Relaxed surfaces of Sc4SeS4 (C2/m)

Miller indices refer to the conventional cell with roughly a = 12.5 Å, b = 3.7 Å, c = 9.2 Å, beta = 120.3°. A slab's termination, or an adsorbate's site, needn't be the most stable one. Unless it was free, the lattice is the bulk crystal's, which may come from another functional.

A (31-2) slab with N added as an adsorbate (1 N, 12 S, 12 Sc and 3 Se atoms), relaxed in RPBE with the first 18 atoms held:
28
Lattice="8.3971 0 0 -0.0651 8.4618 0 0 0 20.4383" pbc="T T F"
S 2.432 1.023 5.862
Se 7.496 2.476 6.085
S 4.215 4.045 6.287
S 0.722 5.847 6.255
S 5.981 7.62 6.26
Sc 6.613 5.129 6.419
Sc 4.853 1.51 6.493
Sc 1.735 3.393 6.47
Sc 0.106 8.375 6.485
S 5.018 1.582 8.968
Sc 7.621 2.382 8.984
S 1.638 3.369 8.96
Sc 4.106 4.078 8.971
Se 6.718 4.986 8.969
Sc 0.933 5.893 8.967
S 3.401 6.602 8.978
Sc 5.815 7.59 8.954
S 0.021 8.39 8.97
N 2.783 0.324 11.301
Sc 0.68 0.209 11.447
Sc 4.602 1.443 11.493
Sc 6.796 4.795 11.522
Sc 3.298 6.704 11.529
S 7.464 2.33 11.636
S 0.799 6.046 11.624
S 4.304 4.085 11.663
Se 5.923 7.505 11.782
S 2.769 0.294 13.114

A (31-2) slab with N added as an adsorbate (1 N, 12 S, 12 Sc and 3 Se atoms), relaxed in RPBE with the first 18 atoms held:
28
Lattice="8.3971 0 0 -0.0651 8.4618 0 0 0 20.4383" pbc="T T F"
S 2.432 1.023 5.862
Se 7.496 2.476 6.085
S 4.215 4.045 6.287
S 0.722 5.847 6.255
S 5.981 7.62 6.26
Sc 6.613 5.129 6.419
Sc 4.853 1.51 6.493
Sc 1.735 3.393 6.47
Sc 0.106 8.375 6.485
S 5.018 1.582 8.968
Sc 7.621 2.382 8.984
S 1.638 3.369 8.96
Sc 4.106 4.078 8.971
Se 6.718 4.986 8.969
Sc 0.933 5.893 8.967
S 3.401 6.602 8.978
Sc 5.815 7.59 8.954
S 0.021 8.39 8.97
N 4.544 4.007 11.086
Sc 0.133 8.417 11.449
Sc 4.759 1.886 11.478
Sc 3.28 6.497 11.506
Sc 6.521 4.772 11.569
S 0.768 5.901 11.613
S 7.352 2.334 11.666
Se 5.87 7.506 11.802
S 2.633 0.441 12.022
S 4.299 4.255 12.82

A (31-2) slab with N added as an adsorbate (1 N, 12 S, 12 Sc and 3 Se atoms), relaxed in RPBE with the first 18 atoms held:
28
Lattice="8.3971 0 0 -0.0651 8.4618 0 0 0 20.4383" pbc="T T F"
S 2.432 1.023 5.862
Se 7.496 2.476 6.085
S 4.215 4.045 6.287
S 0.722 5.847 6.255
S 5.981 7.62 6.26
Sc 6.613 5.129 6.419
Sc 4.853 1.51 6.493
Sc 1.735 3.393 6.47
Sc 0.106 8.375 6.485
S 5.018 1.582 8.968
Sc 7.621 2.382 8.984
S 1.638 3.369 8.96
Sc 4.106 4.078 8.971
Se 6.718 4.986 8.969
Sc 0.933 5.893 8.967
S 3.401 6.602 8.978
Sc 5.815 7.59 8.954
S 0.021 8.39 8.97
N 7.269 2.349 11.112
Sc 0.218 0.251 11.476
Sc 5.159 1.63 11.498
Sc 7.031 4.484 11.532
Sc 3.312 6.655 11.466
S 0.811 6.039 11.631
S 4.447 4.157 11.662
Se 5.987 7.499 11.778
S 2.7 0.571 11.976
S 7.391 2.249 12.878

A (31-2) slab (12 S, 12 Sc and 3 Se atoms), relaxed in RPBE with the first 18 atoms held:
27
Lattice="8.3971 0 0 -0.0651 8.4618 0 0 0 20.4383" pbc="T T F"
S 2.432 1.023 5.862
Se 7.496 2.476 6.085
S 4.215 4.045 6.287
S 0.722 5.847 6.255
S 5.981 7.62 6.26
Sc 6.613 5.129 6.419
Sc 4.853 1.51 6.493
Sc 1.735 3.393 6.47
Sc 0.106 8.375 6.485
S 5.018 1.582 8.968
Sc 7.621 2.382 8.984
S 1.638 3.369 8.96
Sc 4.106 4.078 8.971
Se 6.718 4.986 8.969
Sc 0.933 5.893 8.967
S 3.401 6.602 8.978
Sc 5.815 7.59 8.954
S 0.021 8.39 8.97
Sc 0.26 -0.001 11.446
Sc 4.932 1.591 11.453
Sc 6.821 4.839 11.521
Sc 3.311 6.576 11.469
S 0.827 5.924 11.645
S 7.455 2.348 11.678
S 4.316 4.124 11.679
Se 5.943 7.493 11.853
S 2.674 0.484 12.089

A (201) slab (8 S, 8 Sc and 2 Se atoms), relaxed in RPBE:
18
Lattice="3.7549 0 0 1.8775 13.6529 0 0 0 21.5576" pbc="T T F"
S 1.877 10.562 7.512
S 1.877 7.015 7.912
Sc 3.755 9.001 8.07
Se 1.877 3.377 8.73
Sc 3.755 5.39 8.7
S 3.755 13.357 9.445
Sc 3.755 1.512 9.575
Sc 1.877 11.534 9.943
S 3.755 9.714 10.435
S 3.755 5.706 11.123
Sc 1.877 3.887 11.615
Sc 1.877 0.255 11.982
S 3.755 2.063 12.112
Se 1.877 12.043 12.828
Sc 3.755 10.03 12.858
Sc 3.755 6.419 13.487
S 1.877 8.405 13.645
S 1.877 4.858 14.046

A (201) slab with N added as an adsorbate (1 N, 16 S, 16 Sc and 4 Se atoms), relaxed in RPBE with the first 18 atoms held:
37
Lattice="7.5099 0 0 1.8775 13.6529 0 0 0 21.5576" pbc="T T F"
S 1.877 10.562 6.262
S 5.632 10.562 6.262
S 1.877 7.015 6.662
S 5.632 7.015 6.662
Sc 3.755 9.001 6.82
Sc 7.51 9.001 6.82
Se 1.877 3.377 7.48
Se 5.632 3.377 7.48
Sc 3.755 5.39 7.45
Sc 7.51 5.39 7.45
S 3.755 13.357 8.195
S 7.51 13.357 8.195
Sc 3.755 1.512 8.325
Sc 7.51 1.512 8.325
Sc 1.877 11.534 8.693
Sc 5.632 11.534 8.693
S 3.755 9.714 9.185
S 7.51 9.714 9.185
S 3.791 5.702 9.877
S 7.475 5.701 9.877
Sc 5.633 3.876 10.383
Sc 1.879 4.033 10.492
Sc 1.871 0.236 10.733
Sc 5.639 0.242 10.736
S 3.737 2.071 10.851
S 7.529 2.075 10.853
Sc 3.783 10.004 11.607
Sc 7.482 10.004 11.606
Se 1.877 12.023 11.579
Se 5.634 12.039 11.575
N 1.879 5.015 12.267
S 1.878 8.424 12.322
Sc 3.616 6.308 12.377
Sc 7.652 6.307 12.377
S 5.632 8.394 12.403
S 5.633 4.818 12.796
S 1.879 5.314 13.976

A (201) slab with N added as an adsorbate (1 N, 16 S, 16 Sc and 4 Se atoms), relaxed in RPBE with the first 18 atoms held:
37
Lattice="7.5099 0 0 1.8775 13.6529 0 0 0 21.5576" pbc="T T F"
S 1.877 10.562 6.262
S 5.632 10.562 6.262
S 1.877 7.015 6.662
S 5.632 7.015 6.662
Sc 3.755 9.001 6.82
Sc 7.51 9.001 6.82
Se 1.877 3.377 7.48
Se 5.632 3.377 7.48
Sc 3.755 5.39 7.45
Sc 7.51 5.39 7.45
S 3.755 13.357 8.195
S 7.51 13.357 8.195
Sc 3.755 1.512 8.325
Sc 7.51 1.512 8.325
Sc 1.877 11.534 8.693
Sc 5.632 11.534 8.693
S 3.755 9.714 9.185
S 7.51 9.714 9.185
S 3.758 5.674 9.874
S 7.518 5.663 9.874
Sc 1.895 3.853 10.386
Sc 5.63 3.872 10.384
Sc 5.62 0.244 10.735
Sc 1.893 0.262 10.737
S 3.763 2.052 10.867
S 7.509 2.053 10.856
Sc 7.592 10.109 11.6
Se 5.607 11.993 11.56
Se 1.902 12.077 11.568
Sc 3.709 9.852 11.707
S 1.762 8.346 12.231
Sc 7.589 6.315 12.278
Sc 3.762 6.489 12.28
N 4.684 8.348 12.576
S 1.925 4.789 12.823
S 5.623 4.864 12.776
S 6.327 8.461 13.041

A (201) slab (16 S, 16 Sc and 4 Se atoms), relaxed in RPBE with the first 18 atoms held:
36
Lattice="7.5099 0 0 1.8775 13.6529 0 0 0 21.5576" pbc="T T F"
S 1.877 10.562 6.262
S 5.632 10.562 6.262
S 1.877 7.015 6.662
S 5.632 7.015 6.662
Sc 3.755 9.001 6.82
Sc 7.51 9.001 6.82
Se 1.877 3.377 7.48
Se 5.632 3.377 7.48
Sc 3.755 5.39 7.45
Sc 7.51 5.39 7.45
S 3.755 13.357 8.195
S 7.51 13.357 8.195
Sc 3.755 1.512 8.325
Sc 7.51 1.512 8.325
Sc 1.877 11.534 8.693
Sc 5.632 11.534 8.693
S 3.755 9.714 9.185
S 7.51 9.714 9.185
S 3.756 5.691 9.876
S 7.511 5.69 9.875
Sc 1.878 3.873 10.369
Sc 5.633 3.873 10.37
Sc 1.88 0.24 10.736
Sc 5.633 0.243 10.735
S 3.756 2.052 10.863
S 7.511 2.051 10.862
Sc 3.754 10.023 11.607
Sc 7.512 10.023 11.608
Se 1.878 12.032 11.579
Se 5.633 12.03 11.58
Sc 3.757 6.403 12.244
Sc 7.513 6.403 12.243
S 1.879 8.397 12.392
S 5.633 8.393 12.386
S 1.88 4.841 12.798
S 5.635 4.845 12.801

A (31-2) slab with H added as an adsorbate (1 H, 12 S, 12 Sc and 3 Se atoms), relaxed in RPBE with the first 18 atoms held:
28
Lattice="8.3971 0 0 -0.0651 8.4618 0 0 0 20.4383" pbc="T T F"
S 2.432 1.023 5.862
Se 7.496 2.476 6.085
S 4.215 4.045 6.287
S 0.722 5.847 6.255
S 5.981 7.62 6.26
Sc 6.613 5.129 6.419
Sc 4.853 1.51 6.493
Sc 1.735 3.393 6.47
Sc 0.106 8.375 6.485
S 5.018 1.582 8.968
Sc 7.621 2.382 8.984
S 1.638 3.369 8.96
Sc 4.106 4.078 8.971
Se 6.718 4.986 8.969
Sc 0.933 5.893 8.967
S 3.401 6.602 8.978
Sc 5.815 7.59 8.954
S 0.021 8.39 8.97
Sc 4.92 1.609 11.461
Sc 3.326 6.574 11.476
Sc 0.193 8.444 11.457
S 7.443 2.316 11.632
S 4.292 4.121 11.633
S 0.845 5.937 11.607
Se 5.935 7.523 11.789
Sc 6.826 4.825 11.876
S 2.672 0.487 12.048
H 6.797 4.899 13.691

A (31-2) slab with H added as an adsorbate (1 H, 12 S, 12 Sc and 3 Se atoms), relaxed in RPBE with the first 18 atoms held:
28
Lattice="8.3971 0 0 -0.0651 8.4618 0 0 0 20.4383" pbc="T T F"
S 2.432 1.023 5.862
Se 7.496 2.476 6.085
S 4.215 4.045 6.287
S 0.722 5.847 6.255
S 5.981 7.62 6.26
Sc 6.613 5.129 6.419
Sc 4.853 1.51 6.493
Sc 1.735 3.393 6.47
Sc 0.106 8.375 6.485
S 5.018 1.582 8.968
Sc 7.621 2.382 8.984
S 1.638 3.369 8.96
Sc 4.106 4.078 8.971
Se 6.718 4.986 8.969
Sc 0.933 5.893 8.967
S 3.401 6.602 8.978
Sc 5.815 7.59 8.954
S 0.021 8.39 8.97
H 3.592 3 10.447
Sc 0.245 0.109 11.446
Sc 4.756 2.006 11.487
Sc 3.358 6.697 11.525
S 7.425 2.449 11.642
Sc 6.871 4.981 11.571
S 0.856 6.025 11.644
Se 5.96 7.671 11.775
S 2.666 0.585 12.119
S 4.524 4.478 12.313

A (31-2) slab with OH added as an adsorbate (1 H, 1 O, 12 S, 12 Sc and 3 Se atoms), relaxed in RPBE with the first 18 atoms held:
29
Lattice="8.3971 0 0 -0.0651 8.4618 0 0 0 20.4383" pbc="T T F"
S 2.432 1.023 5.862
Se 7.496 2.476 6.085
S 4.215 4.045 6.287
S 0.722 5.847 6.255
S 5.981 7.62 6.26
Sc 6.613 5.129 6.419
Sc 4.853 1.51 6.493
Sc 1.735 3.393 6.47
Sc 0.106 8.375 6.485
S 5.018 1.582 8.968
Sc 7.621 2.382 8.984
S 1.638 3.369 8.96
Sc 4.106 4.078 8.971
Se 6.718 4.986 8.969
Sc 0.933 5.893 8.967
S 3.401 6.602 8.978
Sc 5.815 7.59 8.954
S 0.021 8.39 8.97
Sc 0.2 8.438 11.447
Sc 4.924 1.61 11.45
Sc 3.336 6.571 11.469
S 7.445 2.315 11.621
S 4.315 4.127 11.643
S 0.848 5.93 11.6
Se 5.945 7.515 11.781
S 2.678 0.477 12.078
Sc 6.849 4.81 12.105
O 6.911 4.806 13.968
H 7.379 4.575 14.779

A (201) slab with H added as an adsorbate (1 H, 16 S, 16 Sc and 4 Se atoms), relaxed in RPBE with the first 18 atoms held:
37
Lattice="7.5099 0 0 1.8775 13.6529 0 0 0 21.5576" pbc="T T F"
S 1.877 10.562 6.262
S 5.632 10.562 6.262
S 1.877 7.015 6.662
S 5.632 7.015 6.662
Sc 3.755 9.001 6.82
Sc 7.51 9.001 6.82
Se 1.877 3.377 7.48
Se 5.632 3.377 7.48
Sc 3.755 5.39 7.45
Sc 7.51 5.39 7.45
S 3.755 13.357 8.195
S 7.51 13.357 8.195
Sc 3.755 1.512 8.325
Sc 7.51 1.512 8.325
Sc 1.877 11.534 8.693
Sc 5.632 11.534 8.693
S 3.755 9.714 9.185
S 7.51 9.714 9.185
S 3.754 5.666 9.874
S 7.511 5.674 9.875
Sc 1.875 3.848 10.355
Sc 5.634 3.848 10.353
Sc 5.632 0.24 10.748
Sc 1.877 0.251 10.727
S 3.76 2.046 10.859
S 7.505 2.045 10.86
Se 1.906 12.025 11.499
Se 5.603 12.025 11.5
Sc 3.754 9.984 11.621
Sc 7.51 9.995 11.891
Sc 7.51 6.349 12.249
Sc 3.755 6.351 12.25
S 1.918 8.313 12.356
S 5.592 8.312 12.352
S 1.873 4.797 12.8
S 5.638 4.798 12.801
H 7.51 10.759 13.553

A (201) slab with H added as an adsorbate (1 H, 16 S, 16 Sc and 4 Se atoms), relaxed in RPBE with the first 18 atoms held:
37
Lattice="7.5099 0 0 1.8775 13.6529 0 0 0 21.5576" pbc="T T F"
S 1.877 10.562 6.262
S 5.632 10.562 6.262
S 1.877 7.015 6.662
S 5.632 7.015 6.662
Sc 3.755 9.001 6.82
Sc 7.51 9.001 6.82
Se 1.877 3.377 7.48
Se 5.632 3.377 7.48
Sc 3.755 5.39 7.45
Sc 7.51 5.39 7.45
S 3.755 13.357 8.195
S 7.51 13.357 8.195
Sc 3.755 1.512 8.325
Sc 7.51 1.512 8.325
Sc 1.877 11.534 8.693
Sc 5.632 11.534 8.693
S 3.755 9.714 9.185
S 7.51 9.714 9.185
S 3.755 5.961 9.769
S 7.51 5.602 9.9
Sc 2.065 3.965 10.532
Sc 5.446 3.966 10.534
Sc 1.846 0.21 10.737
Sc 5.664 0.204 10.739
S 3.756 1.927 10.85
S 7.508 2.084 10.839
H 3.755 4.331 11.525
Sc 3.759 9.999 11.605
Sc 7.506 10.031 11.605
Se 1.883 12.016 11.609
Se 5.627 12.019 11.569
Sc 3.754 6.258 12.249
Sc 7.511 6.484 12.225
S 1.878 8.402 12.379
S 5.632 8.402 12.385
S 1.771 4.901 12.941
S 5.739 4.902 12.94

A (201) slab with OH added as an adsorbate (1 H, 1 O, 16 S, 16 Sc and 4 Se atoms), relaxed in RPBE with the first 18 atoms held:
38
Lattice="7.5099 0 0 1.8775 13.6529 0 0 0 21.5576" pbc="T T F"
S 1.877 10.562 6.262
S 5.632 10.562 6.262
S 1.877 7.015 6.662
S 5.632 7.015 6.662
Sc 3.755 9.001 6.82
Sc 7.51 9.001 6.82
Se 1.877 3.377 7.48
Se 5.632 3.377 7.48
Sc 3.755 5.39 7.45
Sc 7.51 5.39 7.45
S 3.755 13.357 8.195
S 7.51 13.357 8.195
Sc 3.755 1.512 8.325
Sc 7.51 1.512 8.325
Sc 1.877 11.534 8.693
Sc 5.632 11.534 8.693
S 3.755 9.714 9.185
S 7.51 9.714 9.185
S 3.757 5.668 9.868
S 7.51 5.66 9.872
Sc 1.881 3.845 10.353
Sc 5.631 3.841 10.352
Sc 1.878 0.247 10.741
Sc 5.632 0.269 10.722
S 3.749 2.046 10.865
S 7.517 2.047 10.864
Se 1.842 12.027 11.494
Se 5.669 12.027 11.495
Sc 7.51 9.961 11.609
Sc 7.511 6.345 12.246
Sc 3.759 6.359 12.227
Sc 3.756 10.076 12.162
S 1.827 8.3 12.339
S 5.689 8.296 12.333
S 1.891 4.796 12.796
S 5.623 4.792 12.795
O 3.75 10.574 13.959
H 3.539 10.515 14.897

A (31-2) slab with C added as an adsorbate (1 C, 12 S, 12 Sc and 3 Se atoms), relaxed in RPBE with the first 18 atoms held:
28
Lattice="8.3971 0 0 -0.0651 8.4618 0 0 0 20.4383" pbc="T T F"
S 2.432 1.023 5.862
Se 7.496 2.476 6.085
S 4.215 4.045 6.287
S 0.722 5.847 6.255
S 5.981 7.62 6.26
Sc 6.613 5.129 6.419
Sc 4.853 1.51 6.493
Sc 1.735 3.393 6.47
Sc 0.106 8.375 6.485
S 5.018 1.582 8.968
Sc 7.621 2.382 8.984
S 1.638 3.369 8.96
Sc 4.106 4.078 8.971
Se 6.718 4.986 8.969
Sc 0.933 5.893 8.967
S 3.401 6.602 8.978
Sc 5.815 7.59 8.954
S 0.021 8.39 8.97
C 0.83 6.076 11.103
Sc 4.976 1.607 11.457
Sc 3.058 6.418 11.486
Sc 0.252 8.24 11.545
S 7.505 2.332 11.615
S 4.466 4.144 11.626
Sc 7.216 4.974 11.555
Se 5.939 7.468 11.77
S 2.734 0.429 12.023
S 0.758 6.06 12.908

A (31-2) slab with C added as an adsorbate (1 C, 12 S, 12 Sc and 3 Se atoms), relaxed in RPBE with the first 18 atoms held:
28
Lattice="8.3971 0 0 -0.0651 8.4618 0 0 0 20.4383" pbc="T T F"
S 2.432 1.023 5.862
Se 7.496 2.476 6.085
S 4.215 4.045 6.287
S 0.722 5.847 6.255
S 5.981 7.62 6.26
Sc 6.613 5.129 6.419
Sc 4.853 1.51 6.493
Sc 1.735 3.393 6.47
Sc 0.106 8.375 6.485
S 5.018 1.582 8.968
Sc 7.621 2.382 8.984
S 1.638 3.369 8.96
Sc 4.106 4.078 8.971
Se 6.718 4.986 8.969
Sc 0.933 5.893 8.967
S 3.401 6.602 8.978
Sc 5.815 7.59 8.954
S 0.021 8.39 8.97
C 5.766 7.517 11.193
Sc 5.086 1.206 11.506
Sc 3.461 6.662 11.456
Sc 0.024 8.437 11.518
S 7.417 2.321 11.577
S 4.36 4.245 11.641
Sc 6.627 5.415 11.559
S 0.789 5.955 11.574
S 2.663 0.489 12.05
Se 6.224 7.63 13.149

A (201) slab with C added as an adsorbate (1 C, 16 S, 16 Sc and 4 Se atoms), relaxed in RPBE with the first 18 atoms held:
37
Lattice="7.5099 0 0 1.8775 13.6529 0 0 0 21.5576" pbc="T T F"
S 1.877 10.562 6.262
S 5.632 10.562 6.262
S 1.877 7.015 6.662
S 5.632 7.015 6.662
Sc 3.755 9.001 6.82
Sc 7.51 9.001 6.82
Se 1.877 3.377 7.48
Se 5.632 3.377 7.48
Sc 3.755 5.39 7.45
Sc 7.51 5.39 7.45
S 3.755 13.357 8.195
S 7.51 13.357 8.195
Sc 3.755 1.512 8.325
Sc 7.51 1.512 8.325
Sc 1.877 11.534 8.693
Sc 5.632 11.534 8.693
S 3.755 9.714 9.185
S 7.51 9.714 9.185
S 3.814 5.722 9.869
S 7.451 5.721 9.869
Sc 5.632 3.924 10.453
Sc 1.878 4.128 10.513
Sc 1.872 0.224 10.738
Sc 5.638 0.225 10.735
S 3.748 2.055 10.82
S 7.517 2.059 10.821
Sc 3.778 9.996 11.612
Sc 7.486 9.996 11.613
Se 1.877 12.029 11.579
Se 5.633 12.041 11.575
S 1.877 8.452 12.29
C 1.877 4.919 12.378
Sc 3.612 6.296 12.407
Sc 7.652 6.296 12.407
S 5.632 8.433 12.411
S 5.632 4.786 12.807
S 1.877 5.436 14.06

A (201) slab with C added as an adsorbate (1 C, 16 S, 16 Sc and 4 Se atoms), relaxed in RPBE with the first 18 atoms held:
37
Lattice="7.5099 0 0 1.8775 13.6529 0 0 0 21.5576" pbc="T T F"
S 1.877 10.562 6.262
S 5.632 10.562 6.262
S 1.877 7.015 6.662
S 5.632 7.015 6.662
Sc 3.755 9.001 6.82
Sc 7.51 9.001 6.82
Se 1.877 3.377 7.48
Se 5.632 3.377 7.48
Sc 3.755 5.39 7.45
Sc 7.51 5.39 7.45
S 3.755 13.357 8.195
S 7.51 13.357 8.195
Sc 3.755 1.512 8.325
Sc 7.51 1.512 8.325
Sc 1.877 11.534 8.693
Sc 5.632 11.534 8.693
S 3.755 9.714 9.185
S 7.51 9.714 9.185
S 7.511 5.514 9.87
S 3.754 5.658 9.878
C 3.754 2.03 10.348
Sc 2.041 3.731 10.44
Sc 5.469 3.732 10.436
Sc 2.058 0.328 10.782
Sc 5.448 0.329 10.783
S 7.508 1.995 10.839
Se 5.633 11.967 11.549
Se 1.876 12.088 11.531
Sc 3.735 10.043 11.595
Sc 7.53 10.044 11.595
S 3.749 1.797 12.138
Sc 3.762 6.432 12.231
Sc 7.504 6.42 12.18
S 1.875 8.405 12.378
S 5.636 8.397 12.357
S 1.872 4.888 12.791
S 5.64 4.878 12.791
